Relaxed structures from a DFT study of the aqueous cleavage of the Si-O bond of SiF3-OB(OH)2 (a cluster model of borosilicate glass) by water; 3 further explicit waters

They can include metastable forms and fragments. Learned potentials proposed many of the starting structures.

The reactants' complex (1 B, 3 F, 10 H, 7 O and 1 Si atoms, singlet), relaxed in B3LYP-D4 in a continuum of water:
22
pbc="F F F"
O -1.553 -0.882 -1.64
B -0.462 -1.246 -0.934
O -0.03 -0.743 0.257
O 0.324 -2.266 -1.498
Si 1.61 -3.085 -1.055
F 2.902 -2.182 -0.893
F 1.942 -4.172 -2.156
F 1.414 -3.855 0.316
O 0.793 2.925 1.466
O -2.989 1.143 -0.652
O 2.314 0.888 0.413
O -1.327 1.254 1.501
H -2.102 -0.143 -1.256
H 1.589 0.24 0.288
H 0.696 3.645 0.824
H 1.411 2.279 1.042
H -2.501 1.283 0.195
H -3.887 0.885 -0.392
H 2.663 1.044 -0.478
H -0.589 -0.045 0.694
H -1.61 1.093 2.414
H -0.606 1.94 1.545

The products' complex (1 B, 3 F, 10 H, 7 O and 1 Si atoms, singlet), relaxed in B3LYP-D4 in a continuum of water:
22
pbc="F F F"
O 0.243 -1.23 -1.327
B -0.595 -0.701 -2.266
O -0.307 -0.799 -3.601
O -1.745 -0.046 -1.874
Si 0.215 -0.207 2.511
F 1.801 -0.293 2.86
F -0.147 -1.325 3.701
F -0.703 0.924 3.232
O 2.386 0.399 -0.535
O -1.315 2.034 -0.061
O 0.662 1.076 1.289
O -0.432 -1.125 1.289
H -0.073 -1.156 -0.392
H 0.511 -1.287 -3.781
H -2.1 2.169 0.494
H 1.826 -0.271 -0.982
H 1.383 0.835 0.615
H -2.28 0.266 -2.621
H 3.156 -0.088 -0.201
H -0.117 1.482 0.769
H -1.557 1.314 -0.687
H -0.814 -1.973 1.566

An intermediate (1 B, 3 F, 10 H, 7 O and 1 Si atoms, singlet), relaxed in B3LYP-D4 in a continuum of water:
22
pbc="F F F"
O 2.202 -0.853 2.042
B 1.788 -0.299 0.866
O 2.417 -0.656 -0.315
O 0.77 0.599 0.739
Si -0.626 0.99 1.546
F -1.173 1.883 0.195
F -0.144 0.163 2.978
F -0.661 2.375 2.415
O 0.471 -0.767 -2.143
O -1.508 -1.702 -0.826
O -0.103 1.702 -2.279
O -1.944 -0.023 1.366
H 1.613 -0.582 2.77
H 3.117 -1.319 -0.213
H 1.266 -0.796 -1.535
H -0.522 1.847 -1.4
H -0.326 -1.168 -1.618
H -2.302 -1.781 -1.377
H -0.786 1.915 -2.934
H 0.244 0.239 -2.266
H -2.039 -0.673 2.079
H -1.753 -1.095 -0.088

An intermediate (1 B, 3 F, 10 H, 7 O and 1 Si atoms, singlet), relaxed in B3LYP-D4 in a continuum of water:
22
pbc="F F F"
O -1.588 1.101 -2.058
B -0.567 1.152 -1.161
O 0.695 1.499 -1.542
O -0.763 0.869 0.19
Si -2.245 -0.054 1.206
F -1.683 0.843 2.426
F -3.216 0.709 0.151
F -3.502 -0.654 2.087
O 0.365 -1.804 -0.939
O 1.378 0.826 1.565
O 2.821 -0.831 -0.059
O -1.592 -1.482 0.831
H -2.452 0.915 -1.656
H 0.766 1.709 -2.485
H 0.47 -2.745 -1.143
H 1.256 -1.502 -0.647
H 1.801 1.694 1.655
H 2 0.28 1.025
H 3.419 -1.468 0.364
H 3.353 -0.404 -0.75
H 0.109 0.903 0.744
H -0.826 -1.556 0.196

An intermediate (1 B, 3 F, 10 H, 7 O and 1 Si atoms, singlet), relaxed in B3LYP-D4 in a continuum of water:
22
pbc="F F F"
O -1.194 1.161 1.59
B 0.132 1.073 1.297
O 1.047 0.829 2.3
O 0.608 1.244 0.025
Si 1.228 0.601 -1.335
F 2.789 0.145 -1.353
F 1.609 2.075 -2.007
F 0.221 0.263 -2.567
O -2.679 0.951 -0.699
O 0.877 -1.141 -0.776
O 2.068 -1.717 1.49
O -1.664 -1.624 -0.566
H -1.76 1.206 0.784
H 0.637 0.754 3.176
H -2.362 1.458 -1.465
H -3.637 1.105 -0.67
H 1.352 -1.433 0.066
H -0.109 -1.377 -0.688
H 1.904 -0.867 1.949
H 3.033 -1.788 1.417
H -1.992 -2.168 -1.298
H -2.107 -0.749 -0.67
